Relaxed crystal structures

Ti4AlBi2 (I4/mcm), relaxed in r2SCAN:
{"group": "I4/mcm", "cell": {"a": 10.641, "c": 5.044}, "sites": [["Ti", "16k", 0.0867, 0.2072, 0], ["Al", "4a", 0, 0, 0.25], ["Bi", "8h", 0.141, 0.641, 0]]}

Bi (R-3m), no spin, relaxed in r2SCAN:
{"group": "R-3m", "cell": {"a": 4.531, "c": 12.421}, "sites": [["Bi", "6c", 0, 0, 0.2314]]}

Ti4AlBi2 (I4/mcm), relaxed in PBEsol:
{"group": "I4/mcm", "cell": {"a": 10.448, "c": 4.992}, "sites": [["Ti", "16k", 0.087, 0.2075, 0], ["Al", "4a", 0, 0, 0.25], ["Bi", "8h", 0.1385, 0.6385, 0]]}
